Relaxed structures: Im-3m Nb(100) on I41/amd ThSiO4(110)

6 cells of Nb(100) on 2 of ThSiO4(110), with [001] along [001]; the film is strained by +1.9% and −3.9% in the plane and +1.4% along its normal. The learned potential PET-MAD placed the film on the substrate, for up to three pairs of terminations. DFT then relaxed up to 6 Å on each side of the interface, with the rest of the substrate held and the rest of the film rigid, and the same atoms of each slab alone.

The interface (Nb42O64Si16Th16), relaxed in r2SCAN+rVV10:
138
Lattice="3.3681 5.3604 0 -8.5313 5.3604 0 0 0 44.8" pbc="T T F"
O -1.371 1.268 6.877
O -1.205 4.093 6.868
O -3.953 6.628 6.877
O -3.787 9.453 6.868
Si -1.291 2.683 7.681
Si -3.873 8.043 7.681
Th -5.555 5.359 7.836
Th 0.395 5.359 7.836
O -2.657 2.389 8.62
O 0.073 2.984 8.624
O -5.239 7.75 8.62
O -2.508 8.345 8.624
O -3.92 4.983 9.41
O 2.029 4.983 9.41
O -7.196 5.743 9.402
O -1.247 5.743 9.402
Si 0 0.002 10.282
Th -4.264 2.683 10.276
Th 1.686 2.683 10.276
Si -2.581 5.363 10.282
O -0.189 1.354 11.171
O -2.39 4.014 11.175
O -2.77 6.714 11.171
O -4.971 9.374 11.175
O -5.366 4.004 11.898
O 0.583 4.004 11.898
O -5.748 6.719 11.901
O 0.201 6.719 11.901
Th -1.291 2.68 12.783
Si -5.556 5.36 12.783
Si 0.393 5.36 12.783
Th -3.872 8.041 12.783
O -6.867 4.95 13.674
O -0.917 4.95 13.674
O -4.246 5.77 13.674
O 1.703 5.77 13.674
O 0.374 2.27 14.41
O -2.955 3.09 14.41
O -2.208 7.631 14.41
O -5.537 8.45 14.41
Th 0 0 15.301
Si -4.266 2.68 15.301
Si 1.684 2.68 15.301
Th -2.582 5.36 15.301
O -4.465 4.038 16.193
O 1.485 4.039 16.193
O -6.648 6.682 16.193
O -0.698 6.682 16.193
O -1.092 1.322 16.929
O -1.49 4.038 16.929
O -3.673 6.682 16.929
O -4.072 9.399 16.929
Si -1.291 2.68 17.82
Th -5.556 5.36 17.82
Th 0.393 5.36 17.82
Si -3.872 8.041 17.82
O -2.601 2.27 18.712
O 0.019 3.09 18.712
O -5.183 7.631 18.712
O -2.562 8.45 18.712
O -3.892 4.95 19.448
O 2.058 4.951 19.448
O -7.221 5.77 19.448
O -1.271 5.77 19.448
Si 0 0 20.339
Th -4.266 2.68 20.339
Th 1.684 2.68 20.339
Si -2.582 5.36 20.339
O -0.198 1.358 21.229
O -2.385 4.002 21.228
O -2.78 6.716 21.232
O -4.965 9.364 21.23
O -5.353 4.003 21.983
O 0.586 4.006 21.954
O -5.756 6.721 21.982
O 0.191 6.712 21.955
Th -1.293 2.679 22.835
Si -5.559 5.362 22.871
Si 0.387 5.359 22.85
Th -3.872 8.044 22.877
O -0.921 4.945 23.744
O 1.697 5.771 23.737
O -6.87 4.954 23.758
O -4.252 5.769 23.767
O 0.356 2.38 24.505
O -2.946 2.976 24.495
O -2.22 7.578 24.495
O -5.53 8.502 24.487
Th -0.008 0.088 25.354
Si 1.692 2.747 25.39
Th -2.603 5.274 25.356
Si -0.901 7.953 25.392
O -6.7 6.715 26.223
O -4.386 3.969 26.253
O 1.618 4.097 26.334
O -0.84 6.59 26.319
Nb 0.462 5.447 27.93
Nb -1.238 2.45 28.233
Nb -4.212 4.548 28.314
Nb -6.843 6.222 28.301
Nb -2.127 6.932 28.268
Nb -5.592 9.16 28.259
Nb -3.456 2.253 29.835
Nb 1.032 3.151 29.835
Nb -6.329 3.99 29.814
Nb -1.742 4.875 29.775
Nb -4.632 6.764 29.833
Nb -0.656 0.492 29.869
Nb -1.194 2.719 31.479
Nb -4.036 4.504 31.512
Nb 0.483 5.385 31.506
Nb -6.857 6.277 31.525
Nb -2.359 7.168 31.463
Nb -5.176 8.955 31.473
Nb -0.59 0.488 33.161
Nb -3.434 2.275 33.161
Nb 1.094 3.169 33.161
Nb -6.277 4.062 33.161
Nb -1.75 4.955 33.161
Nb -4.593 6.742 33.161
Nb -1.169 2.721 34.837
Nb -4.013 4.508 34.837
Nb 0.515 5.402 34.837
Nb -6.857 6.295 34.837
Nb -2.329 7.188 34.837
Nb -5.173 8.975 34.837
Nb -0.592 0.484 36.509
Nb -3.435 2.271 36.509
Nb 1.092 3.165 36.509
Nb -6.279 4.058 36.509
Nb -1.751 4.952 36.509
Nb -4.595 6.738 36.509
Nb -1.173 2.714 38.015
Nb -4.016 4.501 38.015
Nb 0.512 5.394 38.015
Nb -6.86 6.287 38.015
Nb -2.332 7.181 38.015
Nb -5.176 8.968 38.015

The strained slab of Im-3m Nb(100) alone (Nb42), relaxed in r2SCAN+rVV10:
42
Lattice="3.3681 5.3604 0 -8.5313 5.3604 0 0 0 23.04" pbc="T T F"
Nb -1.234 2.697 6.676
Nb -4.078 4.484 6.676
Nb 0.45 5.377 6.676
Nb -6.922 6.27 6.676
Nb -2.394 7.164 6.676
Nb -5.238 8.951 6.676
Nb -0.654 0.467 8.163
Nb -3.498 2.253 8.163
Nb 1.03 3.147 8.163
Nb -6.341 4.04 8.163
Nb -1.814 4.934 8.163
Nb -4.657 6.72 8.163
Nb -1.233 2.702 9.826
Nb -4.077 4.489 9.826
Nb 0.451 5.382 9.826
Nb -6.92 6.276 9.826
Nb -2.393 7.169 9.826
Nb -5.236 8.956 9.826
Nb -0.652 0.47 11.518
Nb -3.495 2.257 11.518
Nb 1.032 3.15 11.518
Nb -6.339 4.044 11.518
Nb -1.811 4.937 11.518
Nb -4.655 6.724 11.518
Nb -1.231 2.703 13.194
Nb -4.075 4.49 13.194
Nb 0.453 5.383 13.194
Nb -6.919 6.277 13.194
Nb -2.391 7.17 13.194
Nb -5.234 8.957 13.194
Nb -0.653 0.466 14.866
Nb -3.497 2.253 14.866
Nb 1.031 3.146 14.866
Nb -6.341 4.04 14.866
Nb -1.813 4.933 14.866
Nb -4.657 6.72 14.866
Nb -1.234 2.696 16.372
Nb -4.078 4.482 16.372
Nb 0.45 5.376 16.372
Nb -6.922 6.269 16.372
Nb -2.394 7.163 16.372
Nb -5.238 8.949 16.372
